Relaxed point defects in BeZn3O4 (Pmn21)

Each is one defect in a periodic cell, named by the atoms that it adds and removes. Nearby atoms may have rearranged, and its site needn't be the most stable one. Unless it was free, the lattice is the bulk crystal's, which may come from another functional.

One interstitial O atom (Be8O33Zn24, charge -2), loosely relaxed in r2SCAN:
65
Lattice="6.1628 5.3505 -5.0105 6.1628 -5.3505 -5.0105 -6.1628 5.3505 -5.0105" pbc="T T T"
O 6.162 4.428 -13.407
Zn 4.637 3.585 -12.487
Zn 7.686 3.587 -12.486
O 3.122 6.333 -10.91
O 1.366 3.711 -10.654
O 6.161 0.687 -10.589
O 1.356 9.003 -10.566
O 4.761 3.557 -10.524
O 7.56 3.559 -10.524
Zn 1.486 1.823 -10.127
Zn 3.085 4.552 -10.058
Zn 4.577 1.678 -10.023
Zn 7.745 1.679 -10.022
Zn 1.571 7.116 -10.038
Be 6.16 4.285 -9.938
O -0.002 4.501 -8.482
O 6.158 -0.922 -8.349
O -1.892 1.688 -8.253
O 1.898 1.687 -8.264
O 6.161 4.233 -8.302
O 4.489 1.658 -8.054
O 7.837 1.659 -8.053
O 3.031 4.682 -8.08
O -1.714 7.071 -8.079
O 1.711 7.071 -8.077
O 3.045 -0.67 -8.007
O 9.28 -0.668 -8.004
Zn 4.595 -1.801 -7.624
Zn 7.727 -1.8 -7.632
Zn -0.003 0.826 -7.573
Be 3.094 0.914 -7.557
Be 9.231 0.915 -7.553
Be 3.093 6.262 -7.576
Zn 6.164 0.822 -7.516
Zn -1.459 3.536 -7.473
Zn 1.462 3.534 -7.482
Zn 4.527 3.549 -7.519
Zn 7.796 3.551 -7.518
Zn -0.002 6.173 -7.547
O 0.007 2.462 -6.684
O -3.129 6.327 -5.958
O 3.128 6.33 -5.955
O 3.036 0.982 -5.902
O 4.794 -1.639 -5.639
O 6.161 0.716 -5.57
O 4.806 3.652 -5.556
O -0.005 0.399 -5.394
O -1.506 3.853 -5.379
O 1.508 3.859 -5.37
Zn -1.386 1.837 -5.199
Zn 1.381 1.839 -5.204
Zn 4.673 -3.526 -5.108
Be 6.162 -0.86 -5.067
Be 6.162 4.44 -5.054
Zn 3.074 -0.797 -5.047
Zn 4.589 1.765 -5.03
Be 0.004 4.484 -4.983
Zn -3.194 4.623 -4.978
Zn 3.197 4.626 -4.976
O 3.13 -0.669 -3.071
O -1.699 1.666 -3.142
O 1.694 1.665 -3.145
Zn -0.002 0.748 -2.67
Be 3.067 0.911 -2.568
O -0.003 0.639 -0.641

One interstitial O atom (Be8O33Zn24, charge -1, atomic moments summing to 0.9 μB), loosely relaxed in r2SCAN:
65
Lattice="6.1628 5.3505 -5.0105 6.1628 -5.3505 -5.0105 -6.1628 5.3505 -5.0105" pbc="T T T"
O 6.164 4.424 -13.404
Zn 4.627 3.592 -12.508
Zn 7.692 3.579 -12.5
O 3.115 6.318 -10.908
O 6.151 0.669 -10.59
O 1.37 3.698 -10.633
O 1.342 8.998 -10.575
O 4.764 3.572 -10.544
O 7.549 3.582 -10.538
Zn 1.49 1.804 -10.127
Zn 3.09 4.544 -10.058
Zn 4.577 1.694 -10.027
Zn 7.714 1.702 -10.033
Be 6.152 4.315 -9.979
Zn 1.56 7.113 -10.042
O 0.004 4.502 -8.473
O 6.168 -0.927 -8.36
O 6.166 4.29 -8.343
O -1.779 1.682 -8.162
O 1.859 1.66 -8.243
O 9.264 -0.657 -8.051
O 4.489 1.662 -8.059
O 7.88 1.677 -8.067
O 3.058 4.683 -8.078
O -1.716 7.073 -8.085
O 1.718 7.062 -8.077
O 3.056 -0.672 -8.01
Zn 4.603 -1.792 -7.596
Zn 7.726 -1.792 -7.595
Zn 0.036 0.822 -7.561
Be 3.099 0.906 -7.555
Zn 1.516 3.557 -7.56
Zn -0.003 6.189 -7.551
Be 3.093 6.267 -7.56
Zn 6.183 0.829 -7.534
Be 9.251 0.915 -7.54
Zn -1.485 3.6 -7.463
Zn 4.571 3.552 -7.53
Zn 7.774 3.571 -7.529
O 0.056 2.529 -6.695
O -3.123 6.318 -5.952
O 3.041 0.976 -5.902
O 3.11 6.313 -5.926
O 4.792 -1.662 -5.613
O 6.165 0.7 -5.587
O 4.791 3.648 -5.561
O -0.025 0.444 -5.484
O -1.52 3.811 -5.389
O 1.439 3.785 -5.439
Zn 4.655 -3.541 -5.076
Be 6.162 -0.867 -5.063
Zn 3.076 -0.805 -5.051
Zn -1.439 1.824 -5.137
Zn 1.414 1.778 -5.138
Zn 4.604 1.755 -5.038
Be 6.152 4.434 -5.045
Be -0.047 4.483 -4.979
Zn -3.208 4.614 -4.975
Zn 3.158 4.585 -5.01
O 3.12 -0.66 -3.077
O -1.696 1.67 -3.114
O 1.689 1.674 -3.13
Zn -0.005 0.766 -2.611
Be 3.073 0.916 -2.563
O -0.016 0.638 -0.613

One interstitial Zn atom (Be8O32Zn25, charge +2), loosely relaxed in r2SCAN:
65
Lattice="6.1628 5.3505 -5.0105 6.1628 -5.3505 -5.0105 -6.1628 5.3505 -5.0105" pbc="T T T"
O 6.167 4.381 -13.371
Zn 4.57 3.574 -12.486
Zn 7.718 3.443 -12.381
O 9.239 0.959 -10.889
O 3.104 6.356 -10.892
O 3.024 0.908 -10.809
O 1.383 3.861 -10.668
O 6.149 0.62 -10.59
O 4.79 3.636 -10.533
O 7.541 3.617 -10.48
O 1.393 9.042 -10.521
Zn 1.517 2.067 -10.286
Zn 4.646 1.744 -10.011
Zn 7.679 1.703 -9.985
Be 6.167 4.398 -9.97
Zn 3.124 4.602 -10.028
Zn 1.524 7.1 -10.026
Zn 1.546 0.008 -9.165
O 6.123 -0.929 -8.425
O 0.037 4.413 -8.426
O 6.155 4.39 -8.337
O 3.047 -0.671 -8.101
O 9.283 -0.616 -8.077
O -1.736 1.702 -8.1
O 1.665 1.674 -8.101
O 4.431 1.684 -8.05
O 3.08 4.704 -8.068
O 1.708 7.019 -8.067
O 7.851 1.692 -8.029
O -1.734 7.048 -8.007
Zn 7.717 -1.68 -7.639
Zn -1.504 3.575 -7.635
Zn 4.622 -1.762 -7.52
Zn 6.142 0.824 -7.52
Be 3.126 0.947 -7.456
Be 9.231 0.94 -7.518
Zn 1.558 3.602 -7.522
Zn 4.581 3.57 -7.548
Zn 7.713 3.574 -7.528
Zn -0.009 6.161 -7.542
Be -3.098 6.271 -7.492
Be 3.078 6.255 -7.509
Zn -0.154 0.863 -7.39
O 3.056 0.921 -5.859
O -1.203 3.528 -5.655
O 4.796 -1.675 -5.56
O 6.125 0.712 -5.555
O 1.425 3.632 -5.553
O 4.734 3.606 -5.572
O 6.202 -4.711 -5.511
O 0.022 0.607 -5.498
Zn -2.81 4.374 -5.276
Be 6.008 4.319 -5.067
Zn 4.62 -3.571 -5.047
Zn 3.08 -0.833 -4.985
Be 6.15 -0.835 -5.04
Zn -1.511 1.71 -4.952
Zn 4.584 1.736 -4.965
Zn 1.534 1.757 -4.976
Be 0.06 4.412 -5.045
Zn 3.082 4.555 -5.035
O 3.088 -0.644 -2.997
O -1.705 1.699 -3.01
O 1.699 1.723 -2.983
Zn -0.005 0.81 -2.526

One interstitial Be atom (Be9O32Zn24, charge +2), loosely relaxed in r2SCAN:
65
Lattice="6.1628 5.3505 -5.0105 6.1628 -5.3505 -5.0105 -6.1628 5.3505 -5.0105" pbc="T T T"
O 6.377 4.54 -13.355
Zn 4.635 3.618 -12.555
Zn 7.705 3.28 -12.344
O 3.1 0.964 -10.877
O 3.109 6.303 -10.912
O 6.162 0.625 -10.594
O 1.387 3.714 -10.614
O 4.828 3.666 -10.598
O 1.397 9.019 -10.564
O 7.56 3.631 -10.487
Zn 1.518 1.861 -10.212
Zn 3.111 4.541 -10.053
Zn 1.525 7.098 -10.093
Zn 7.687 1.692 -9.973
Zn 4.668 1.78 -10.046
Be 6.169 4.423 -9.989
O 6.126 -0.948 -8.419
Be 1.539 0.009 -8.419
O 0.003 4.346 -8.429
O 6.158 4.41 -8.365
O 2.927 -0.63 -8.122
O 9.289 -0.625 -8.094
O 1.63 1.538 -8.121
O 4.45 1.712 -8.068
O -1.805 1.751 -8.141
O 3.088 4.641 -8.075
O 1.697 6.942 -8.124
O 7.832 1.694 -8.029
O -1.676 7.086 -8.05
Zn 4.6 -1.768 -7.557
Zn 7.724 -1.698 -7.579
Zn -1.569 3.614 -7.575
Zn 1.538 3.57 -7.551
Zn 7.72 3.597 -7.552
Zn -0.021 6.096 -7.551
Zn 6.144 0.806 -7.534
Be 9.202 0.934 -7.536
Be 3.186 0.988 -7.456
Zn 4.636 3.596 -7.491
Be 3.072 6.203 -7.531
Be -3.068 6.313 -7.517
Zn -0.312 0.941 -7.336
O 3.094 0.965 -5.88
O 3.055 6.284 -5.902
O 6.183 -4.699 -5.564
O 4.776 -1.686 -5.608
O 6.147 0.647 -5.574
O -1.335 3.606 -5.601
O 1.387 3.628 -5.592
O 0.011 0.651 -5.492
O 4.822 3.66 -5.507
Zn -3 4.488 -5.207
Zn 4.619 -3.586 -5.095
Be 6.159 -0.91 -5.055
Be 6.176 4.436 -5.097
Zn 3.081 4.523 -5.053
Zn 3.106 -0.805 -5.006
Zn -1.559 1.758 -4.959
Zn 1.551 1.771 -4.981
Zn 4.653 1.762 -5.002
Be 0.011 4.415 -5.049
O 3.079 -0.601 -3.046
O -1.736 1.691 -3.023
O 1.718 1.737 -3.022
Zn 0.008 0.836 -2.548

O in place of one Zn atom (Be8O33Zn23, charge +2), loosely relaxed in r2SCAN:
64
Lattice="6.1628 5.3505 -5.0105 6.1628 -5.3505 -5.0105 -6.1628 5.3505 -5.0105" pbc="T T T"
O 6.164 4.466 -13.295
Zn 4.573 3.611 -12.518
Zn 7.753 3.61 -12.52
O 3.058 0.958 -10.9
O 9.273 0.961 -10.902
O 3.079 6.269 -10.884
O 6.166 0.642 -10.577
O 1.371 3.632 -10.562
O 4.796 3.621 -10.548
O 7.535 3.622 -10.549
O 1.357 9.02 -10.516
Zn 1.518 1.746 -9.993
Zn 4.614 1.7 -10.02
Zn 7.718 1.701 -10.02
Zn 3.059 4.501 -10.016
Zn 1.504 7.103 -10.022
Be 6.165 4.064 -9.925
O 6.164 -0.971 -8.394
O 0.003 4.415 -8.382
O 6.164 4.412 -8.403
O 3.105 -0.641 -8.064
O 9.223 -0.64 -8.066
O -1.922 1.801 -8.113
O 1.922 1.799 -8.113
O 3.097 4.718 -8.059
O -1.709 7.08 -8.053
O 1.71 7.08 -8.055
O 4.501 1.716 -8.047
O 7.824 1.717 -8.048
Zn -1.549 3.609 -7.554
Zn 1.554 3.609 -7.551
Zn 4.621 -1.771 -7.509
Zn 7.708 -1.77 -7.509
Zn 6.164 0.772 -7.526
Be 3.141 0.904 -7.511
Be 9.188 0.905 -7.512
Zn 4.604 3.599 -7.492
Zn 7.725 3.599 -7.492
Zn 0.001 6.186 -7.539
Be 3.084 6.279 -7.528
O 0.011 0.79 -7.381
O 0.008 0.72 -6.114
O 3.087 0.918 -5.874
O 6.166 -4.684 -5.572
O 4.796 -1.719 -5.553
O 6.164 0.63 -5.559
O -1.367 3.669 -5.581
O 1.373 3.665 -5.579
O 4.812 3.668 -5.505
Zn 4.651 -3.605 -4.981
Zn 3.108 -0.85 -5.005
Be 6.165 -0.932 -5.012
Zn 4.66 1.752 -5.01
Zn -1.66 1.859 -5.033
Zn 1.662 1.853 -5.028
Be 0.003 4.433 -5.012
Zn -3.083 4.547 -5.027
Zn 3.089 4.549 -5.029
Be 6.165 4.488 -5.029
O -1.688 1.689 -3.106
O 1.686 1.688 -3.103
O 3.068 -0.63 -3.049
Zn -0.002 0.836 -2.529
Be 3.079 0.93 -2.516

O in place of one Zn atom (Be8O33Zn23, charge -2), relaxed in r2SCAN:
64
Lattice="6.1628 5.3505 -5.0105 6.1628 -5.3505 -5.0105 -6.1628 5.3505 -5.0105" pbc="T T T"
O 6.158 4.279 -13.504
O 4.042 7.146 -13.275
Zn 4.668 3.726 -12.512
Zn 7.653 3.744 -12.51
O 3.062 0.947 -10.874
O 3.032 6.262 -10.929
O 6.158 0.638 -10.559
O 1.405 8.975 -10.592
O 1.363 3.618 -10.54
O 7.564 3.635 -10.532
O 4.797 3.655 -10.538
Zn 7.697 1.744 -10.044
Zn 4.609 1.755 -10.022
Be 0.019 4.436 -10.016
Zn 3.066 4.511 -10.02
Zn 1.556 7.123 -9.974
Zn 1.45 1.671 -9.929
Be 6.189 4.385 -9.917
O 6.184 -0.989 -8.359
O 0.038 4.506 -8.391
O 6.17 4.191 -8.291
O 9.194 -0.683 -8.065
O 4.535 1.649 -8.06
O 7.771 1.633 -8.078
O 1.964 1.793 -8.108
O 3.06 4.721 -8.068
O 3.112 -0.644 -8.03
O -1.7 7.09 -7.998
O 1.729 7.115 -8.022
Zn 4.602 -1.829 -7.573
Zn 7.709 -1.842 -7.484
Zn 6.141 0.757 -7.485
Be 3.138 0.936 -7.523
Be 9.087 0.854 -7.537
O -0.827 1.786 -7.467
Zn 1.506 3.535 -7.544
Zn 4.531 3.535 -7.525
Zn 7.798 3.527 -7.521
Zn -1.456 3.72 -7.451
Be -3.078 6.29 -7.496
Zn 0.032 6.26 -7.516
Be 3.092 6.286 -7.543
O 3.157 0.933 -5.863
O 3.078 6.278 -5.894
O 4.82 -1.711 -5.565
O 4.748 3.627 -5.577
O 1.354 3.653 -5.559
O 6.182 0.653 -5.527
O -1.407 3.706 -5.477
Zn -1.43 1.713 -5.344
Zn 4.701 -3.639 -5.116
O 0.073 0.592 -5.095
Zn 1.569 1.749 -5.102
Zn 3.118 -0.835 -5.017
Be -0.009 4.424 -4.981
Be 6.156 4.399 -5.043
Zn -3.114 4.548 -4.983
Zn 3.068 4.518 -5.03
Zn 4.659 1.773 -4.944
O -1.731 1.679 -3.104
O 1.755 1.684 -3.064
O 3.119 -0.638 -3.043
Zn -0.004 0.755 -2.759
O 0.008 0.599 -0.673

O in place of one Zn atom (Be8O33Zn23, charge -4), relaxed in r2SCAN:
64
Lattice="6.1628 5.3505 -5.0105 6.1628 -5.3505 -5.0105 -6.1628 5.3505 -5.0105" pbc="T T T"
O 6.151 4.322 -13.49
Zn 4.674 3.706 -12.491
Zn 7.627 3.711 -12.49
O 3.079 6.296 -10.929
O 1.338 3.683 -10.625
O 1.393 8.977 -10.579
O 6.145 0.684 -10.548
O 4.762 3.605 -10.513
O 7.539 3.611 -10.514
Zn 1.44 1.73 -10.07
Zn 4.56 1.717 -9.968
Zn 7.728 1.718 -9.979
Zn 3.042 4.525 -10.013
Zn 1.576 7.12 -9.976
Be 6.15 4.276 -9.825
O 6.151 -1.002 -8.355
O 2.245 1.928 -8.387
O 10.085 1.91 -8.37
O -0.008 4.498 -8.429
O 6.153 4.043 -8.212
O 3.01 4.714 -8.06
O 9.241 -0.652 -8.043
O 3.061 -0.647 -8.044
O 4.603 1.587 -8.007
O 7.712 1.59 -8.017
O -1.713 7.103 -8.025
O 1.684 7.104 -8.022
Zn 4.566 -1.842 -7.597
Zn 7.737 -1.844 -7.594
Be 3.162 0.937 -7.59
Be 9.146 0.932 -7.59
Zn -1.392 3.409 -7.502
Zn 1.383 3.41 -7.495
Zn 4.451 3.496 -7.524
Zn 7.853 3.495 -7.523
Zn -0.017 6.197 -7.507
Be 3.069 6.279 -7.542
Zn 6.158 0.69 -7.414
O 0.005 2.076 -6.883
O 3.06 0.946 -5.918
O -3.106 6.302 -5.922
O 3.078 6.306 -5.916
O 4.802 -1.668 -5.612
O 4.752 3.627 -5.571
O 6.152 0.697 -5.475
O -1.445 3.78 -5.46
O 1.424 3.785 -5.455
Zn -1.347 1.737 -5.428
Zn 1.332 1.74 -5.39
Zn 4.698 -3.621 -5.06
Be 6.153 -0.888 -5.02
Zn 3.099 -0.824 -5.003
Zn 4.563 1.77 -4.968
Be 6.152 4.402 -5.046
Be -0.012 4.456 -4.985
Zn -3.135 4.574 -5.011
Zn 3.118 4.574 -5.012
O -0.018 0.465 -4.851
O 3.132 -0.642 -3.051
O -1.772 1.68 -3.092
O 1.744 1.676 -3.105
Zn -0.019 0.716 -2.811
Be 3.07 0.924 -2.536
O -0.01 0.605 -0.697

O in place of one Zn atom (Be8O33Zn23, charge +1, atomic moments summing to 0.9 μB), loosely relaxed in r2SCAN:
64
Lattice="6.1628 5.3505 -5.0105 6.1628 -5.3505 -5.0105 -6.1628 5.3505 -5.0105" pbc="T T T"
O 6.163 4.316 -13.435
Zn 4.602 3.645 -12.548
Zn 7.727 3.652 -12.55
O 3.053 0.956 -10.902
O 9.278 0.959 -10.899
O 3.065 6.273 -10.889
O 6.161 0.64 -10.586
O 1.367 3.617 -10.558
O 4.789 3.636 -10.573
O 7.539 3.636 -10.573
O 1.374 9.002 -10.588
Zn 7.708 1.722 -10.057
Zn 1.505 1.721 -9.961
Zn 4.613 1.722 -10.047
Be 6.163 4.184 -9.997
Be 0.003 4.413 -10.022
Zn 3.053 4.503 -10.025
Zn 1.503 7.112 -10.017
O 6.165 -0.977 -8.394
O 0.001 4.416 -8.383
O 6.163 4.431 -8.435
O 3.122 -0.638 -8.075
O 9.21 -0.643 -8.078
O 4.526 1.708 -8.07
O 7.822 1.716 -8.078
O -1.951 1.805 -8.118
O 1.929 1.793 -8.101
O 3.089 4.724 -8.07
O -1.716 7.077 -8.055
O 1.721 7.08 -8.052
Zn 0.002 6.195 -7.55
Zn 4.621 -1.772 -7.5
Zn 7.709 -1.776 -7.501
Zn 6.17 0.776 -7.535
Be 3.146 0.916 -7.523
Be 9.178 0.902 -7.517
Zn -1.544 3.598 -7.548
Zn 1.548 3.589 -7.547
Zn 4.605 3.596 -7.54
Zn 7.716 3.602 -7.537
Be 3.084 6.281 -7.527
O 0.006 0.898 -7.043
O 3.105 0.923 -5.88
O 0.01 0.698 -5.743
O 6.164 -4.71 -5.583
O 6.168 0.625 -5.564
O -1.375 3.666 -5.579
O 1.376 3.67 -5.576
O 4.793 3.651 -5.578
O 4.799 -1.734 -5.544
Zn 4.668 -3.632 -4.964
Zn 3.11 -0.843 -5.019
Zn 4.666 1.761 -5.011
Zn -1.668 1.85 -5.012
Zn 1.676 1.855 -5.013
Be 0 4.43 -5.019
Be 6.165 4.437 -5.041
Zn -3.092 4.543 -5.036
Zn 3.095 4.539 -5.041
O 3.078 -0.63 -3.06
O -1.691 1.694 -3.085
O 1.696 1.69 -3.086
Zn 0.001 0.833 -2.528
Be 3.084 0.93 -2.516

O in place of one Zn atom (Be8O33Zn23, charge -1, atomic moments summing to 0.9 μB), loosely relaxed in r2SCAN:
64
Lattice="6.1628 5.3505 -5.0105 6.1628 -5.3505 -5.0105 -6.1628 5.3505 -5.0105" pbc="T T T"
O 6.14 4.328 -13.488
O 4.244 6.862 -13.288
Zn 4.667 3.681 -12.514
Zn 7.643 3.76 -12.515
O 3.066 0.934 -10.891
O 9.24 0.923 -10.883
O 3.054 6.27 -10.913
O 6.161 0.635 -10.559
O 1.39 8.966 -10.584
O 1.352 3.616 -10.541
O 4.777 3.634 -10.544
O 7.549 3.637 -10.544
Zn 4.607 1.743 -10.02
Zn 7.69 1.754 -10.045
Be 0.018 4.438 -10.012
Be 6.163 4.395 -9.964
Zn 3.063 4.497 -10.028
Zn 1.546 7.116 -9.971
Zn 1.479 1.679 -9.932
O 6.186 -0.975 -8.356
O 0.041 4.492 -8.375
O 6.168 4.239 -8.331
O 9.181 -0.719 -8.051
O 7.857 1.645 -8.074
O 4.549 1.66 -8.056
O 1.949 1.79 -8.101
O 3.072 4.74 -8.076
O 3.108 -0.635 -8.036
O -1.697 7.06 -8.016
O 1.745 7.123 -8.023
Zn 7.691 -1.87 -7.487
Zn 4.605 -1.781 -7.546
Zn 6.175 0.785 -7.491
Be 9.08 0.782 -7.487
Be 3.14 0.947 -7.523
O -0.9 1.893 -7.48
Zn 7.753 3.532 -7.51
Zn 1.545 3.553 -7.544
Zn 4.545 3.551 -7.535
Be -3.08 6.286 -7.512
Zn 0.052 6.279 -7.513
Be 3.089 6.288 -7.525
Zn -1.466 3.881 -7.392
O 3.142 0.94 -5.867
O 1.343 3.648 -5.564
O 4.749 3.637 -5.582
O 4.805 -1.705 -5.536
O 6.186 0.648 -5.531
O -1.409 3.688 -5.474
Zn 4.725 -3.624 -5.253
O 0.014 0.59 -5.249
Zn -1.495 1.728 -5.126
Zn 1.517 1.73 -5.144
Zn 3.086 -0.826 -5.038
Zn 4.654 1.776 -4.964
Be 0.008 4.431 -4.972
Be 6.148 4.399 -5.028
Zn -3.143 4.55 -4.977
Zn 3.058 4.498 -5.023
O 3.096 -0.668 -3.057
O -1.701 1.694 -3.052
O 1.753 1.663 -3.1
Zn 0.034 0.752 -2.705
O 0.042 0.592 -0.672

O in place of one Zn atom (Be8O33Zn23, charge -3, atomic moments summing to 0.9 μB), loosely relaxed in r2SCAN:
64
Lattice="6.1628 5.3505 -5.0105 6.1628 -5.3505 -5.0105 -6.1628 5.3505 -5.0105" pbc="T T T"
O 6.15 4.32 -13.507
Zn 4.671 3.7 -12.519
Zn 7.63 3.706 -12.516
O 3.07 6.296 -10.925
O 6.152 0.679 -10.566
O 1.342 3.668 -10.619
O 1.392 8.981 -10.597
O 4.771 3.63 -10.538
O 7.534 3.63 -10.535
Zn 1.449 1.728 -10.073
Zn 4.583 1.733 -10.003
Zn 7.722 1.731 -10
Zn 3.039 4.523 -10.02
Zn 1.557 7.126 -9.99
Be 6.151 4.291 -9.878
O 6.15 -0.989 -8.367
O -0.009 4.415 -8.395
O 2.138 1.888 -8.33
O 6.149 4.102 -8.258
O 9.234 -0.651 -8.054
O 3.069 -0.649 -8.055
O 3.015 4.711 -8.067
O 4.571 1.61 -8.038
O 7.729 1.609 -8.035
O -1.702 7.088 -8.039
O 1.68 7.092 -8.035
Zn 4.573 -1.823 -7.581
Zn 7.729 -1.824 -7.582
Be 3.139 0.932 -7.583
Be 9.162 0.931 -7.584
Be 3.058 6.28 -7.55
Zn -1.439 3.419 -7.476
Zn 1.417 3.418 -7.468
Zn 4.466 3.51 -7.537
Zn 7.832 3.51 -7.536
Zn -0.009 6.173 -7.533
Zn 6.148 0.719 -7.433
O 0 1.903 -6.756
O 3.071 0.947 -5.914
O -3.101 6.312 -5.924
O 3.081 6.314 -5.922
O 4.802 -1.684 -5.608
O 4.751 3.63 -5.589
O 6.155 0.664 -5.477
O -1.435 3.767 -5.49
O 1.416 3.772 -5.484
Zn -1.437 1.763 -5.261
Zn 1.416 1.766 -5.249
Zn 4.695 -3.624 -5.058
Be 6.152 4.4 -5.056
Be 6.154 -0.921 -5.014
Zn 3.104 -0.828 -5.011
Zn 4.59 1.774 -4.983
Be -0.01 4.468 -4.991
Zn -3.136 4.579 -5.018
Zn 3.119 4.581 -5.016
O -0.013 0.519 -4.861
O 4.004 -3.468 -3.316
O 3.122 -0.641 -3.058
O -1.771 1.694 -3.122
O 1.747 1.691 -3.12
Zn -0.013 0.728 -2.761
Be 3.084 0.927 -2.54
O -0.01 0.609 -0.709

O in place of one Be atom (Be7O33Zn24, charge +2), loosely relaxed in r2SCAN:
64
Lattice="6.1628 5.3505 -5.0105 6.1628 -5.3505 -5.0105 -6.1628 5.3505 -5.0105" pbc="T T T"
O 6.163 4.384 -13.399
Zn 4.598 3.62 -12.525
Zn 7.728 3.619 -12.525
O 3.101 6.31 -10.889
O 6.162 0.639 -10.564
O 1.676 3.487 -10.633
O 4.826 3.623 -10.57
O 7.503 3.623 -10.571
O 1.382 9.014 -10.573
Zn 1.535 1.674 -10.035
Zn 4.627 1.761 -10
Zn 7.697 1.76 -10
Be 6.165 4.421 -10.027
Zn 3.177 4.552 -10.047
Zn 1.628 7.179 -10.002
O 0.005 4.553 -9.82
O 0.002 4.521 -8.511
O 6.162 -0.968 -8.373
O 6.163 4.411 -8.389
O 3.084 -0.63 -8.079
O 9.24 -0.631 -8.076
O -1.696 1.698 -8.068
O 1.691 1.7 -8.065
O 3.079 4.717 -8.077
O 1.712 7.059 -8.05
O 4.461 1.698 -8.03
O 7.86 1.696 -8.03
O -1.714 7.059 -8.047
Zn 6.16 0.812 -7.553
Zn 4.595 -1.772 -7.546
Zn 7.729 -1.773 -7.546
Zn -0.003 0.797 -7.528
Be 3.082 0.919 -7.513
Be 9.241 0.919 -7.513
Zn -1.691 3.531 -7.497
Zn 1.693 3.534 -7.492
Zn 4.633 3.6 -7.529
Zn 7.696 3.599 -7.531
Be -3.083 6.275 -7.509
Be 3.081 6.275 -7.51
Zn -0.001 6.403 -7.443
O 3.06 0.958 -5.878
O -3.057 6.269 -5.876
O 3.052 6.266 -5.877
O 6.162 -4.733 -5.57
O 4.488 -1.865 -5.626
O -0.001 0.627 -5.57
O -1.358 3.646 -5.588
O 1.359 3.647 -5.584
O 4.781 3.66 -5.561
O 6.161 0.817 -5.513
Zn 4.622 -3.678 -5.028
Zn 2.989 -0.799 -5.037
Zn -1.496 1.752 -5.01
Zn 1.496 1.751 -5.011
Zn 4.529 1.827 -4.988
Be 0 4.425 -5.028
Be 6.163 4.42 -5.01
Zn -3.067 4.518 -5.023
Zn 3.068 4.517 -5.02
O 3.084 -0.633 -3.067
O -1.714 1.692 -3.055
O 1.711 1.692 -3.055
Zn 0 0.827 -2.533

O in place of one Be atom (Be7O33Zn24, charge -2), loosely relaxed in r2SCAN:
64
Lattice="6.1628 5.3505 -5.0105 6.1628 -5.3505 -5.0105 -6.1628 5.3505 -5.0105" pbc="T T T"
O 6.163 4.391 -13.362
Zn 4.565 3.624 -12.555
Zn 7.76 3.622 -12.554
O 3.078 6.299 -10.9
O 1.687 3.455 -10.606
O 4.833 3.664 -10.599
O 7.494 3.664 -10.599
O 6.162 0.65 -10.545
O 1.424 9.042 -10.479
Zn 4.58 1.792 -10.119
Zn 7.745 1.792 -10.119
Zn 1.526 1.68 -10.019
Be 6.163 4.403 -10.009
Zn 3.122 4.529 -10.026
Zn 1.472 6.984 -9.987
Be -0.001 9.745 -9.995
O -0.001 5.345 -9.317
O 6.163 -1.022 -8.441
O 6.162 4.333 -8.362
O 4.35 1.714 -8.19
O 7.972 1.714 -8.19
O 3.122 -0.64 -8.07
O 9.202 -0.639 -8.07
O 0 4.355 -8.114
O 3.152 4.688 -8.059
O -1.681 1.648 -8.035
O 1.679 1.648 -8.034
O -1.783 7.085 -8.018
O 1.781 7.082 -8.021
Zn 6.161 0.797 -7.817
Zn -1.665 3.549 -7.581
Zn 1.663 3.549 -7.583
Zn 4.636 -1.783 -7.467
Zn 7.689 -1.781 -7.466
Zn -0.001 0.796 -7.483
Be 3.087 0.909 -7.537
Be 9.236 0.909 -7.538
Be 3.121 6.249 -7.512
Zn -0.002 6.31 -7.492
Zn 4.661 3.484 -7.413
Zn 7.665 3.484 -7.414
O 6.163 1.525 -6.131
O 3.084 0.949 -5.889
O -3.078 6.216 -5.898
O 3.076 6.215 -5.899
O 6.162 -4.754 -5.562
O 4.477 -1.894 -5.598
O -1.364 3.616 -5.6
O 1.363 3.616 -5.602
O 0 0.631 -5.517
O 4.739 3.691 -5.469
Be 0.001 4.387 -5.078
Zn 4.635 -3.67 -5.009
Zn 3.043 -0.822 -5.014
Zn 4.691 1.63 -4.974
Zn -1.539 1.749 -5.019
Zn 1.539 1.75 -5.018
Zn -3.037 4.495 -5.01
Zn 3.037 4.495 -5.01
O -1.678 1.666 -3.066
O 1.676 1.666 -3.064
O 3.01 -0.662 -3.048
Zn -0.001 0.761 -2.525
Be 3.039 0.899 -2.501
